Relaxed point defects in Ga3AlO6 (Cm)

Each is one defect in a periodic cell, named by the atoms that it adds and removes. Nearby atoms may have rearranged, and its site needn't be the most stable one. Unless it was free, the lattice is the bulk crystal's, which may come from another functional.

Ga in place of one O atom (Al10Ga31O59, charge -1), loosely relaxed in r2SCAN:
100
Lattice="4.6669 -7.4914 5.5947 4.6669 7.4914 5.5947 -2.7929 0 11.1965" pbc="T T T"
Ga 1.483 -1.584 2.013
O 1.362 -0.056 3.259
Al 3.194 -3.003 3.882
Al 3.192 0.014 3.898
Al 3.221 3.003 3.871
Ga -0.07 -0.024 4.423
O 2.846 -4.498 4.935
O 2.835 4.5 4.949
O 2.852 -1.502 4.989
O 2.837 1.518 5.013
O 0.491 -0.004 6.142
Ga 3.22 -4.464 6.722
Ga 3.298 -1.474 6.731
Ga 3.25 4.532 6.729
Ga 3.268 1.53 6.773
O 4.227 -5.949 7.042
O 4.279 -2.992 7.028
O 4.328 6.035 6.989
O 4.289 0.032 7.06
O 4.272 3.039 7.079
Ga 0.106 -1.501 7.321
Ga 0.089 1.484 7.325
O 1.987 -1.512 8.016
O 1.953 -4.492 8.09
O 1.976 1.504 8.109
O 1.961 4.484 8.078
O -0.021 -0.007 8.593
O 6.047 -4.513 8.778
O 6.003 -1.494 8.782
O 6.018 1.504 8.782
O 5.983 4.437 8.859
Al 1.809 -0.054 9.332
Al 1.816 -3.041 9.381
Al 7.796 -1.512 9.408
Al 7.821 1.511 9.402
Al 1.741 2.974 9.422
O 3.603 -6.005 9.728
O 3.66 -3.051 9.688
O 3.633 0.004 9.722
O 3.597 5.96 9.697
Ga -1.515 -0.043 9.838
O 3.566 2.943 9.778
Ga 4.665 -4.533 10.021
Ga 4.602 -1.523 10.044
Ga 4.651 1.483 10.052
Ga 4.564 4.449 10.067
O 1.652 -1.568 10.396
O 1.459 -4.5 10.526
O 7.523 0.001 10.512
O 1.469 4.469 10.528
O 1.395 1.424 10.555
Ga -0.125 0.125 11.57
O 5.127 -4.492 11.797
O 5.195 -1.523 11.781
O 5.193 1.508 11.802
O 5.131 4.464 11.801
Ga 1.848 -4.444 12.324
Ga 1.714 -1.379 12.279
Ga 7.932 0.033 12.298
Ga 1.823 4.469 12.333
Ga 1.881 1.414 12.433
O 2.854 -5.977 12.573
O 2.814 -2.915 12.613
O 2.858 2.972 12.626
O 2.863 5.982 12.555
O 2.985 -0.031 12.676
Ga 4.708 -2.99 12.959
Ga 4.819 -0.018 12.957
Ga -1.299 1.574 12.969
Ga 4.738 2.986 12.993
O 0.548 -4.48 13.681
O 6.649 -0.017 13.67
O 0.549 4.487 13.693
O 0.568 -1.586 13.854
O 0.742 1.564 13.919
O 4.611 -4.51 14.366
O 4.64 -1.528 14.385
O 4.632 1.503 14.389
O 4.628 4.506 14.375
Al 6.433 -1.529 15.017
Al 6.44 1.496 15.031
O 2.167 -5.969 15.216
O 2.136 5.939 15.189
O 2.227 -3.017 15.37
O 2.236 -0.007 15.415
O 2.263 3.064 15.446
Ga 3.228 -4.532 15.642
Ga 3.248 -1.519 15.628
Ga 3.233 1.52 15.633
Ga 3.281 4.583 15.678
O 6.125 -0.015 16.102
O 3.797 -4.356 17.364
O 3.768 -1.467 17.394
O 3.763 1.519 17.397
O 3.752 4.549 17.463
Ga 6.506 0.003 17.893
Ga 3.368 -2.963 18.563
Ga 3.377 0.015 18.551
Ga 3.373 2.995 18.567
O 5.222 0.007 19.258

Ga in place of one O atom (Al10Ga31O59, charge -3), loosely relaxed in r2SCAN:
100
Lattice="4.6669 -7.4914 5.5947 4.6669 7.4914 5.5947 -2.7929 0 11.1965" pbc="T T T"
Ga 1.495 -1.539 1.82
Ga 1.505 1.525 1.837
O 1.37 0.007 3.381
Al 3.218 -2.991 3.867
Al 3.181 -0.003 3.9
Al 3.217 2.988 3.867
Ga -0.087 0.002 4.43
O 2.814 -4.49 4.933
O 2.812 4.486 4.932
O 2.841 -1.528 5.025
O 2.846 1.524 5.024
O 0.438 -0.002 6.156
Ga 3.194 -4.489 6.718
Ga 3.189 4.475 6.716
Ga 3.291 -1.507 6.757
Ga 3.294 1.497 6.756
O 4.204 -5.969 7.041
O 4.271 -3.026 7.047
O 4.271 3.018 7.043
O 4.191 5.956 7.046
O 4.295 -0.006 7.064
Ga 0.088 -1.497 7.325
Ga 0.089 1.494 7.325
O 1.97 -1.519 8.024
O 1.972 1.514 8.02
O 1.919 -4.482 8.076
O 1.919 4.476 8.078
O -0.016 0 8.586
O 6.026 -4.5 8.792
O 6.005 -1.503 8.785
O 6.003 1.498 8.786
O 6.033 4.499 8.789
Al 1.793 -3.019 9.377
Al 7.808 -1.516 9.407
Al 1.793 -0.001 9.365
Al 7.808 1.513 9.409
Al 1.799 3.018 9.377
O 3.571 -5.988 9.718
O 3.643 -3.036 9.682
O 3.653 -0.003 9.677
O 3.651 3.042 9.671
O 3.573 5.99 9.72
Ga -1.472 0 9.861
Ga 4.639 -4.524 10.017
Ga 4.602 -1.518 10.045
Ga 4.595 1.517 10.044
Ga 4.645 4.528 10.014
O 1.644 -1.549 10.405
O 1.664 1.548 10.4
O 1.465 -4.494 10.514
O 7.504 -0.002 10.511
O 1.468 4.491 10.515
Ga -0.281 -0.011 11.692
O 5.095 -4.476 11.789
O 5.172 -1.525 11.788
O 5.17 1.52 11.785
O 5.093 4.473 11.787
Ga 1.814 -4.44 12.321
Ga 1.691 -1.355 12.304
Ga 7.924 -0.004 12.301
Ga 1.681 1.344 12.296
Ga 1.817 4.435 12.323
O 2.839 -5.973 12.567
O 2.796 -2.92 12.604
O 2.794 2.912 12.602
O 2.838 5.969 12.57
O 2.961 -0.002 12.667
Ga 4.775 -0.001 12.948
Ga 4.668 -2.99 12.976
Ga 4.666 2.985 12.973
O 0.553 -4.503 13.702
O 6.608 -0.001 13.669
O 0.553 4.498 13.701
O 0.716 1.566 13.95
O 0.73 -1.566 13.956
O 4.608 -4.513 14.361
O 4.613 -1.523 14.393
O 4.613 1.518 14.393
O 4.607 4.508 14.358
Al 6.416 -1.512 15.02
Al 6.414 1.509 15.018
O 2.145 -5.966 15.212
O 2.143 5.963 15.215
O 2.25 -3.076 15.43
O 2.249 3.073 15.424
O 2.23 0 15.472
Ga 3.21 -1.534 15.634
Ga 3.211 1.533 15.634
Ga 3.274 -4.591 15.693
Ga 3.274 4.589 15.691
O 6.108 -0.002 16.106
O 3.836 -4.364 17.408
O 3.763 -1.487 17.399
O 3.763 1.477 17.399
O 3.835 4.344 17.404
Ga 6.504 -0.002 17.898
Ga 3.368 -2.979 18.573
Ga 3.377 -0.004 18.551
Ga 3.367 2.967 18.576
O 5.216 -0.002 19.261

Ga in place of one O atom (Al10Ga31O59, charge +2, atomic moments summing to 0.8 μB), relaxed in r2SCAN:
100
Lattice="4.6669 -7.4914 5.5947 4.6669 7.4914 5.5947 -2.7929 0 11.1965" pbc="T T T"
Ga 1.449 -1.597 1.937
Ga 1.451 1.591 1.935
O 1.35 -0.003 3.145
Al 3.177 -3.019 3.873
Al 3.198 -0.002 3.873
Al 3.177 3.014 3.873
Ga -0.058 -0.001 4.423
O 2.845 -1.503 4.947
O 2.845 1.498 4.947
O 2.822 -4.503 4.95
O 2.822 4.498 4.95
O 0.533 -0.002 6.148
Ga 3.253 -4.516 6.726
Ga 3.263 -1.514 6.727
Ga 3.263 1.508 6.727
Ga 3.254 4.511 6.726
O 4.305 -6.023 6.987
O 4.258 -0.003 7.043
O 4.306 6.018 6.985
O 4.266 -3.018 7.052
O 4.267 3.013 7.053
Ga 0.106 -1.501 7.314
Ga 0.106 1.496 7.314
O 1.977 -4.492 8.097
O 1.989 -1.512 8.118
O 1.99 1.508 8.118
O 1.978 4.488 8.097
O -0.018 -0.002 8.628
O 5.993 -4.475 8.828
O 5.994 -1.505 8.768
O 5.995 1.5 8.768
O 5.993 4.47 8.828
Al 1.872 -0.002 9.289
Al 1.756 -3.017 9.414
Al 7.768 -1.52 9.415
Al 7.769 1.514 9.415
Al 1.756 3.013 9.414
Ga -1.653 -0.004 9.597
O 3.61 -5.983 9.728
O 3.611 5.98 9.726
O 3.56 -2.961 9.808
O 3.621 -0.002 9.773
O 3.559 2.956 9.808
Ga 4.586 -4.468 10.068
Ga 4.649 -1.499 10.051
Ga 4.65 1.494 10.051
Ga 4.585 4.464 10.068
O 1.443 -4.485 10.54
O 7.495 -0.002 10.507
O 1.445 4.482 10.54
O 1.354 -1.367 10.615
O 1.352 1.362 10.615
Ga -0.033 -0.004 11.276
O 5.166 -4.49 11.806
O 5.17 -1.509 11.806
O 5.17 1.504 11.806
O 5.165 4.485 11.806
Ga 1.824 -4.519 12.336
Ga 7.903 -0.002 12.287
Ga 1.824 4.514 12.337
Ga 1.933 -1.518 12.433
Ga 1.932 1.514 12.432
O 2.859 -6.02 12.613
O 2.884 -3.038 12.643
O 2.884 3.033 12.643
O 2.859 6.016 12.613
O 2.924 -0.002 12.669
Ga 4.777 -3.001 12.98
Ga 4.812 -0.002 12.972
Ga 4.777 2.996 12.98
O 0.531 -4.466 13.683
O 0.573 -1.518 13.733
O 6.655 -0.002 13.674
O 0.574 1.514 13.734
O 0.53 4.461 13.683
O 4.625 -4.532 14.395
O 4.63 -1.515 14.372
O 4.63 1.511 14.372
O 4.624 4.528 14.395
Al 6.442 -1.51 15.016
Al 6.442 1.506 15.016
O 2.124 -5.93 15.248
O 2.123 5.924 15.247
O 2.219 -3.001 15.367
O 2.232 -0.002 15.353
O 2.219 2.997 15.368
Ga 3.225 -4.509 15.64
Ga 3.256 -1.504 15.636
Ga 3.255 1.499 15.635
Ga 3.225 4.504 15.64
O 6.108 -0.002 16.086
O 3.739 -4.548 17.41
O 3.765 -1.504 17.396
O 3.765 1.498 17.396
O 3.737 4.544 17.41
Ga 6.463 -0.002 17.863
Ga 3.36 -2.993 18.55
Ga 3.361 2.988 18.55
Ga 3.353 -0.003 18.552
O 5.224 -0.002 19.269

Ga in place of one O atom (Al10Ga31O59, charge +4, atomic moments summing to 0.7 μB), loosely relaxed in r2SCAN:
100
Lattice="4.6669 -7.4914 5.5947 4.6669 7.4914 5.5947 -2.7929 0 11.1965" pbc="T T T"
Ga 1.438 -1.654 1.987
Ga 1.438 1.649 1.988
O 1.34 -0.002 3.125
Al 3.202 -3.024 3.899
Al 3.201 3.02 3.9
Ga -0.051 -0.002 4.442
O 2.844 -1.497 4.929
O 2.845 1.493 4.928
O 2.866 -4.491 5
O 2.866 4.488 5.001
O 0.474 -0.003 6.221
Ga 3.26 -1.515 6.708
Ga 3.261 1.509 6.707
Ga 3.296 -4.486 6.771
Ga 3.295 4.48 6.772
O 4.321 -6.004 7.038
O 4.246 -0.003 7.041
O 4.321 5.999 7.038
O 4.311 -2.977 7.066
O 4.311 2.972 7.065
Ga 0.113 -1.531 7.322
Ga 0.113 1.526 7.323
Ga 6.081 -0.002 7.435
O 1.981 -4.469 8.099
O 1.972 -1.488 8.104
O 1.972 1.483 8.103
O 1.981 4.464 8.1
Ga -2.042 -0.002 8.702
O 6.04 -1.485 8.789
O -0.113 -0.002 8.816
O 6.039 1.48 8.788
O 6.015 -4.43 8.863
O 6.015 4.425 8.862
Al 1.984 -0.002 9.26
Al 1.747 -3.03 9.416
Al 1.747 3.025 9.417
Al 7.807 -1.535 9.53
Al 7.807 1.531 9.529
O 3.611 -5.985 9.755
O 3.549 -2.943 9.797
O 3.677 -0.002 9.766
O 3.549 2.939 9.796
O 3.611 5.982 9.755
Ga 4.568 -4.453 10.063
Ga 4.675 -1.512 10.061
Ga 4.675 1.509 10.06
Ga 4.568 4.451 10.062
O 1.457 -4.51 10.55
O 7.472 -0.002 10.547
O 1.458 4.506 10.55
O 1.318 -1.341 10.593
O 1.318 1.337 10.593
Ga -0.151 -0.003 10.747
O 5.116 -4.491 11.81
O 5.166 -1.522 11.81
O 5.166 1.516 11.81
O 5.115 4.486 11.809
Ga 1.827 -4.544 12.35
Ga 7.956 -0.003 12.299
Ga 1.916 -1.52 12.404
Ga 1.915 1.515 12.404
Ga 1.826 4.538 12.35
O 2.859 -3.048 12.634
O 2.904 -0.003 12.635
O 2.859 3.042 12.633
O 2.759 -6.158 12.711
O 2.758 6.153 12.712
Ga 4.754 -2.993 12.978
Ga 4.806 -0.003 12.953
Ga 4.754 2.988 12.978
O 6.666 -0.002 13.632
O 0.583 -4.5 13.748
O 0.544 -1.467 13.676
O 0.543 1.46 13.674
O 0.584 4.495 13.749
O 4.629 -1.531 14.35
O 4.629 1.526 14.35
O 4.612 -4.549 14.393
O 4.612 4.543 14.392
Al 6.46 -1.528 14.943
Al 6.46 1.525 14.943
Al 0.42 -0.003 15.042
O 2.233 -6.063 15.431
O 2.243 -2.995 15.398
O 2.248 -0.002 15.372
O 2.243 2.991 15.396
O 2.234 6.06 15.433
Ga 3.224 -4.531 15.67
Ga 3.288 -1.499 15.653
Ga 3.288 1.494 15.653
Ga 3.224 4.526 15.669
O 6.073 -0.002 15.933
O 3.77 -4.52 17.443
O 3.894 -1.434 17.425
O 3.893 1.429 17.425
O 3.77 4.516 17.442
Ga 6.103 -0.004 17.662
Ga 3.412 -2.957 18.577
Ga 3.412 2.953 18.576
O 5.327 -0.003 19.361

Ga in place of one O atom (Al10Ga31O59, charge -2, atomic moments summing to 0.8 μB), loosely relaxed in r2SCAN:
100
Lattice="4.6669 -7.4914 5.5947 4.6669 7.4914 5.5947 -2.7929 0 11.1965" pbc="T T T"
Ga 1.461 -1.51 1.928
Ga 1.463 1.498 1.862
O 1.351 -0.026 3.373
Al 3.203 -2.995 3.866
Al 3.181 0 3.909
Al 3.212 2.988 3.862
Ga -0.111 -0.008 4.448
O 2.828 -4.494 4.928
O 2.823 4.487 4.932
O 2.862 -1.522 5.011
O 2.854 1.519 5.014
O 0.461 -0.003 6.157
Ga 3.197 -4.484 6.716
Ga 3.206 4.492 6.718
Ga 3.299 -1.502 6.753
Ga 3.289 1.507 6.759
O 4.202 -5.97 7.041
O 4.274 -3.025 7.041
O 4.228 5.984 7.031
O 4.296 0.005 7.061
O 4.272 3.027 7.052
Ga 0.099 -1.499 7.329
Ga 0.096 1.494 7.328
O 1.98 -1.516 8.027
O 1.977 1.512 8.045
O 1.929 -4.484 8.083
O 1.934 4.479 8.08
O -0.015 0 8.588
O 6.024 -4.514 8.794
O 6.005 -1.506 8.777
O 6.01 1.504 8.779
O 6.009 4.487 8.819
Al 1.798 -3.023 9.379
Al 7.799 -1.518 9.401
Al 1.796 -0.01 9.359
Al 7.811 1.511 9.401
Al 1.781 3.006 9.389
O 3.575 -5.988 9.725
O 3.644 -3.034 9.691
O 3.643 0.001 9.701
O 3.623 3.008 9.707
O 3.572 5.974 9.719
Ga -1.485 -0.019 9.841
Ga 4.64 -4.52 10.026
Ga 4.608 -1.516 10.04
Ga 4.619 1.506 10.042
Ga 4.614 4.498 10.039
O 1.63 -1.554 10.407
O 1.573 1.528 10.436
O 1.453 -4.49 10.522
O 7.506 -0.003 10.504
O 1.456 4.483 10.521
Ga -0.238 0.011 11.658
O 5.11 -4.479 11.794
O 5.187 -1.524 11.783
O 5.187 1.519 11.788
O 5.108 4.47 11.797
Ga 1.833 -4.442 12.321
Ga 1.725 -1.358 12.296
Ga 7.913 0.004 12.292
Ga 1.753 1.361 12.329
Ga 1.828 4.444 12.323
O 2.848 -5.974 12.568
O 2.806 -2.915 12.611
O 2.813 2.923 12.612
O 2.85 5.973 12.567
O 2.981 -0.007 12.679
Ga 4.801 -0.004 12.947
Ga 4.687 -2.987 12.969
Ga 4.689 2.984 12.98
O 0.548 -4.486 13.684
O 6.622 -0.006 13.672
O 0.547 4.481 13.686
O 0.634 -1.566 13.892
O 0.69 1.556 13.913
O 4.606 -4.507 14.359
O 4.624 -1.524 14.389
O 4.622 1.514 14.391
O 4.61 4.507 14.366
Al 6.416 -1.518 15.02
Al 6.418 1.51 15.023
O 2.154 -5.97 15.211
O 2.138 5.954 15.202
O 2.239 -3.049 15.396
O 2.229 -0.007 15.433
O 2.25 3.06 15.418
Ga 3.228 -1.527 15.628
Ga 3.219 1.521 15.626
Ga 3.253 -4.564 15.664
Ga 3.265 4.579 15.679
O 6.112 -0.004 16.106
O 3.788 -4.434 17.401
O 3.76 -1.495 17.394
O 3.756 1.503 17.393
O 3.769 4.476 17.435
Ga 6.508 -0.001 17.896
Ga 3.379 0.002 18.545
Ga 3.369 -2.998 18.559
Ga 3.368 2.997 18.564
O 5.217 0 19.253

Al in place of one O atom (Al11Ga30O59, charge +1), loosely relaxed in r2SCAN:
100
Lattice="4.6669 -7.4914 5.5947 4.6669 7.4914 5.5947 -2.7929 0 11.1965" pbc="T T T"
Ga 1.52 -1.486 1.827
Ga 1.519 1.489 1.825
O 1.139 0.004 3.294
Ga -0.524 0.002 4.331
O 2.818 -4.519 4.948
Al 1.977 0.008 4.852
O 2.821 4.527 4.946
O 2.819 -1.51 5.082
O 2.793 1.539 5.087
O 0.546 -0.002 5.962
Ga 3.268 -4.52 6.719
Ga 3.279 4.522 6.715
Ga 3.415 1.564 6.848
Ga 3.416 -1.556 6.852
O 4.312 -6.001 7.021
O 4.359 0.004 7
O 4.314 6.008 7.022
O 4.363 -3.073 7.061
O 4.375 3.074 7.061
Ga 0.106 -1.541 7.367
Ga 0.105 1.54 7.369
O 1.994 -1.475 8.039
O 1.996 1.474 8.04
O 1.966 -4.454 8.054
O 1.979 4.446 8.05
O -0.019 0 8.683
O 6.09 -4.531 8.798
O 6.058 -1.495 8.759
O 6.06 1.497 8.764
O 6.094 4.541 8.806
Al 1.818 -0.001 9.349
Al 1.795 -3.004 9.387
Al 1.799 3.001 9.383
O 3.531 -5.846 9.687
O 3.628 -2.959 9.713
O 3.632 0 9.714
O 3.633 2.957 9.717
O 3.539 5.846 9.685
Ga 4.669 -4.441 10.01
Ga 4.686 -1.481 10.018
Ga 4.687 1.478 10.022
Ga 4.672 4.438 10.012
Ga -1.359 0.002 10.053
O 1.452 -1.477 10.449
O 1.451 1.476 10.446
O 1.436 -4.45 10.522
O 7.524 0.002 10.517
O 1.442 4.448 10.52
O 5.135 -4.486 11.779
O 5.089 -1.464 11.799
O -0.843 0 11.85
O 5.086 1.464 11.806
O 5.139 4.482 11.781
Ga 1.795 -1.59 12.21
Ga 1.785 1.591 12.207
Ga 1.865 -4.522 12.303
Ga 7.94 0.003 12.29
Ga 1.86 4.521 12.302
O 2.911 -6.018 12.567
O 2.861 -3.008 12.612
O 2.855 3.007 12.611
O 2.912 6.014 12.565
O 2.682 0.004 12.785
Ga 4.755 -2.985 12.957
Ga 4.776 -0.002 13.019
Ga 4.743 2.981 12.964
O 0.624 -4.507 13.709
O 0.65 -1.451 13.732
O 6.683 0.003 13.67
O 0.646 1.452 13.729
O 0.62 4.511 13.707
O 4.67 -1.528 14.341
O 4.644 -4.515 14.354
Al 1.693 -0.004 14.411
O 4.645 1.514 14.358
O 4.642 4.514 14.355
Al 6.394 -1.57 14.993
Al 6.38 1.562 14.997
Al 0.439 -3.026 15.062
Al 0.434 3.031 15.064
O 2.263 -6.02 15.361
O 2.265 6.024 15.36
O 2.207 -3.137 15.457
O 2.207 3.141 15.451
Ga 3.141 -1.485 15.613
Ga 3.104 1.476 15.642
Ga 3.31 -4.538 15.678
Ga 3.31 4.542 15.679
O 6.266 -0.005 16.083
O 3.905 -4.553 17.431
O 3.851 -1.517 17.377
O 3.857 1.515 17.382
O 3.903 4.554 17.434
Ga 6.51 -0.002 17.904
Ga 3.468 -3.003 18.537
Ga 3.464 -0.001 18.532
Ga 3.475 3.003 18.541
O 5.29 0 19.294
Al 5.092 -1.492 20.626
Al 5.091 1.495 20.628

Al in place of one O atom (Al11Ga30O59, charge +3), loosely relaxed in r2SCAN:
100
Lattice="4.6669 -7.4914 5.5947 4.6669 7.4914 5.5947 -2.7929 0 11.1965" pbc="T T T"
Ga 1.496 -1.494 1.807
Ga 1.494 1.495 1.809
O 1.177 0.002 3.302
Ga -0.506 0 4.304
Al 1.991 0.003 4.874
O 2.914 -4.479 4.956
O 2.912 4.484 4.957
O 2.918 -1.467 5.052
O 2.907 1.479 5.058
O 0.553 -0.001 5.945
Ga 3.273 -4.509 6.746
Ga 3.275 4.513 6.747
Ga 3.422 -1.548 6.863
Ga 3.421 1.551 6.865
O 4.386 0.002 7.016
O 4.295 -6.001 7.056
O 4.377 -3.062 7.068
O 4.376 3.065 7.071
O 4.296 6.005 7.057
Ga 0.088 -1.533 7.349
Ga 0.088 1.533 7.35
O 1.937 -4.48 8.049
O 1.979 -1.48 8.014
O 1.978 1.48 8.017
O 1.938 4.48 8.05
O -0.035 0 8.665
O 6.101 -4.554 8.817
O 6.074 -1.515 8.807
O 6.074 1.517 8.806
O 6.103 4.557 8.816
Al 1.798 0 9.316
Al 1.771 -3.017 9.365
Al 1.771 3.017 9.367
O 3.51 -5.861 9.692
O 3.607 -2.972 9.703
O 3.617 0 9.705
O 3.607 2.972 9.703
O 3.51 5.86 9.691
Ga 4.65 -4.453 10
Ga 4.656 -1.489 10.018
Ga 4.656 1.489 10.018
Ga 4.651 4.453 9.999
Ga -1.351 0.001 10.052
O 1.426 -1.48 10.412
O 1.425 1.48 10.414
O 1.389 -4.466 10.506
O 7.561 0.002 10.535
O 1.389 4.467 10.508
O 5.146 -4.497 11.759
O 5.057 -1.472 11.802
O 5.059 1.472 11.802
O 5.146 4.496 11.758
O -0.834 0.001 11.864
Ga 1.81 -1.616 12.145
Ga 1.804 1.614 12.148
Ga 1.848 -4.536 12.283
Ga 7.934 0.002 12.312
Ga 1.848 4.534 12.285
O 2.898 -6.02 12.55
O 2.898 6.019 12.55
O 2.854 -3.026 12.59
O 2.852 3.023 12.59
O 2.646 -0.001 12.804
Ga 4.738 -3.007 12.935
Ga 4.737 3.006 12.934
Ga 4.773 0 12.981
O 0.644 -4.484 13.724
O 0.686 -1.489 13.704
O 6.648 0.001 13.667
O 0.684 1.484 13.709
O 0.644 4.485 13.726
O 4.616 -4.491 14.335
Al 1.516 -0.004 14.279
O 4.615 4.491 14.334
O 4.596 -1.479 14.356
O 4.594 1.478 14.356
Al 6.371 -1.546 14.987
Al 6.37 1.544 14.986
Al 0.458 -3.004 15.063
Al 0.455 3.006 15.068
O 2.299 -5.976 15.384
O 2.28 -2.906 15.424
O 2.278 2.908 15.425
O 2.299 5.978 15.384
Ga 3.295 -4.447 15.669
Ga 3.293 -1.364 15.712
Ga 3.29 1.365 15.71
Ga 3.294 4.449 15.668
O 6.175 -0.001 16.089
O 3.873 -4.526 17.432
O 3.857 -1.481 17.444
O 3.857 1.482 17.442
O 3.871 4.526 17.431
Ga 6.492 -0.001 17.901
Ga 3.471 -3.015 18.595
Ga 3.47 3.016 18.594
Ga 3.464 0.001 18.654
O 5.31 0.001 19.333
Al 5.128 -1.503 20.657
Al 5.128 1.506 20.656

Al in place of one O atom (Al11Ga30O59, charge +5), loosely relaxed in r2SCAN:
100
Lattice="4.6669 -7.4914 5.5947 4.6669 7.4914 5.5947 -2.7929 0 11.1965" pbc="T T T"
Ga 1.473 1.578 1.937
Ga 1.472 -1.511 1.985
O 1.314 0.007 3.235
Al 3.129 2.978 3.815
Al 3.18 -3.019 3.913
Al 3.162 0.014 3.907
Ga -0.162 0.043 4.404
O 2.881 -1.505 4.949
O 2.885 -4.57 4.979
O 2.886 1.552 4.982
O 2.849 4.585 5.042
Ga 4.393 4.255 6.048
O 0.462 0.044 6.128
Ga 3.276 -1.512 6.731
Ga 3.212 -4.546 6.785
Ga 3.226 1.51 6.784
O 4.11 5.947 6.954
O 4.242 -3.036 7.071
O 4.261 0.002 7.07
O 4.239 -6.013 7.222
Ga 0.121 -1.484 7.217
O 4.329 2.916 7.226
Ga 0.09 1.528 7.3
Ga 6.124 -2.994 7.357
Ga 6.138 -0.031 7.364
Ga 6.219 2.876 7.523
O 1.933 -4.504 8.145
O 1.972 -1.484 8.067
O 1.932 1.531 8.116
O -0.007 0.002 8.633
O 6.03 -1.517 8.771
O 6.005 4.462 8.822
O 5.998 -4.443 8.861
O 6.035 1.421 8.874
Al 1.773 -2.933 9.371
Al 1.762 -0.01 9.365
Al 7.829 1.496 9.402
Al 1.702 2.863 9.51
O 3.534 6.009 9.687
O 3.502 -5.917 9.8
O 3.553 -2.939 9.802
O 3.547 0.019 9.792
O 3.521 2.95 9.822
Ga 4.594 -1.455 9.946
Ga -1.19 -0.047 9.949
Ga 4.526 4.483 9.973
Ga 4.574 -4.444 10.074
Ga 4.607 1.491 10.09
O 1.232 -1.482 10.494
O 1.407 4.405 10.547
O 1.308 -4.34 10.618
O 1.275 1.411 10.553
O 7.488 -0.255 10.656
Ga 8.991 0.124 11.639
O 5.123 4.473 11.717
O 5.107 -4.42 11.825
O 5.211 -1.385 11.753
O -1.179 -0.03 11.836
O 5.146 1.432 11.866
Al 6.964 -1.744 11.972
Ga 1.724 -1.507 12.269
Ga 1.743 1.524 12.319
Ga 1.865 4.47 12.341
Ga 1.868 -4.442 12.379
O 2.853 -2.914 12.626
O 2.717 -0.004 12.573
O 2.843 6 12.595
O 2.83 -5.969 12.67
O 2.836 2.954 12.711
Ga 4.767 3.001 12.903
Ga 4.481 0.055 13.004
Ga 4.693 -2.993 13.059
O 6.555 -2.597 13.526
O 0.524 -1.507 13.693
O 0.533 1.514 13.745
O 0.585 4.473 13.732
O 0.588 -4.508 13.751
O 4.671 4.507 14.232
O 4.593 -4.476 14.406
O 4.59 -1.365 14.369
O 4.627 1.484 14.412
Al 6.368 -1.628 15.136
Al 6.348 1.707 15.203
O 2.206 0.04 15.345
O 2.228 -3.025 15.36
O 2.286 5.981 15.412
Ga 3.485 4.538 15.54
O 2.185 -6.14 15.555
O 2.203 3.122 15.553
Ga 3.223 -4.527 15.705
Ga 3.187 -1.483 15.651
Ga 3.221 1.515 15.703
O 6.158 0.022 16.017
O 3.782 -1.51 17.394
O 3.814 1.481 17.443
O 3.529 4.496 17.425
O 3.753 -4.526 17.46
Ga 6.51 0.02 17.867
O 5.266 -0.002 19.311
Al 5.102 -1.508 20.456

Al in place of one O atom (Al11Ga30O59, charge -1), loosely relaxed in r2SCAN:
100
Lattice="4.6669 -7.4914 5.5947 4.6669 7.4914 5.5947 -2.7929 0 11.1965" pbc="T T T"
Ga 1.484 -1.392 1.911
O 1.347 -0.031 3.387
Al 3.166 -2.989 3.883
Al 3.171 2.974 3.852
Al 3.168 -0.007 3.951
Ga -0.14 0.001 4.438
O 2.824 -4.49 4.935
O 2.807 4.474 4.933
O 2.866 -1.523 5.031
O 2.865 1.514 5.017
O 0.469 0.007 6.134
Ga 3.207 -4.513 6.727
Ga 3.22 4.524 6.716
Ga 3.337 -1.522 6.76
Ga 3.313 1.537 6.759
O 4.24 -5.995 7.02
O 4.267 6.013 6.998
O 4.283 -3.055 7.061
O 4.286 0.014 7.082
O 4.281 3.059 7.066
Ga 0.075 -1.486 7.297
Ga 0.062 1.495 7.297
O 1.999 -1.516 8.031
O 1.946 -4.456 8.105
O 2.002 1.524 8.075
O 1.958 4.463 8.094
O -0.018 0.014 8.548
O 6.003 -4.547 8.777
O 5.985 -1.522 8.766
O 5.995 1.522 8.77
O 5.979 4.51 8.808
Al 1.872 -0.012 9.189
Al 1.746 -2.974 9.4
Al 7.75 -1.531 9.397
Al 7.777 1.515 9.398
Al 1.737 2.973 9.41
O 3.561 -5.961 9.741
O 3.564 5.962 9.726
O 3.579 -2.973 9.77
Ga -1.578 -0.045 9.844
O 3.632 0.002 9.757
O 3.561 2.949 9.788
Ga 4.62 -4.481 10.006
Ga 4.583 4.466 10.031
Ga 4.644 -1.507 10.063
Ga 4.659 1.498 10.065
O 1.4 -1.405 10.408
O 1.423 -4.434 10.545
O 7.477 -0.006 10.494
O 1.349 1.363 10.498
O 1.435 4.441 10.539
Al 0.22 -0.076 11.23
O 5.103 -4.476 11.785
O 5.248 -1.527 11.795
O 5.253 1.537 11.8
O 5.1 4.475 11.79
Ga 1.83 -4.417 12.333
Ga 7.913 0.009 12.275
Ga 1.828 4.434 12.334
Ga 1.854 -1.318 12.481
Ga 1.877 1.326 12.46
O 2.819 -5.96 12.569
O 2.836 -2.899 12.622
O 2.835 2.915 12.61
O 2.828 5.974 12.556
O 3.138 0.007 12.758
Ga 4.733 -2.987 12.973
Ga 4.93 0.005 12.965
Ga -1.281 1.332 12.973
Ga 4.725 2.995 12.987
O 0.533 -4.452 13.68
O 6.68 -0.005 13.704
O 0.526 4.44 13.671
O 0.564 -1.551 13.897
O 0.628 1.523 13.871
O 4.599 -4.523 14.36
O 4.651 -1.545 14.406
O 4.649 1.545 14.411
O 4.59 4.525 14.356
Al 6.419 -1.535 15.048
Al 6.417 1.544 15.057
O 2.119 -5.977 15.215
O 2.079 5.93 15.17
O 2.225 -3.036 15.384
O 2.233 -0.01 15.416
O 2.23 3.04 15.4
Ga 3.216 -4.564 15.634
Ga 3.248 -1.53 15.636
Ga 3.236 1.521 15.632
Ga 3.223 4.572 15.651
O 6.1 0.002 16.112
O 3.775 -4.577 17.378
O 3.738 -1.532 17.408
O 3.737 1.539 17.404
O 3.755 4.621 17.418
Ga 6.483 0.006 17.903
Ga 3.369 -3.085 18.542
Ga 3.37 0.002 18.541
Ga 3.37 3.067 18.556
O 5.19 0.006 19.25
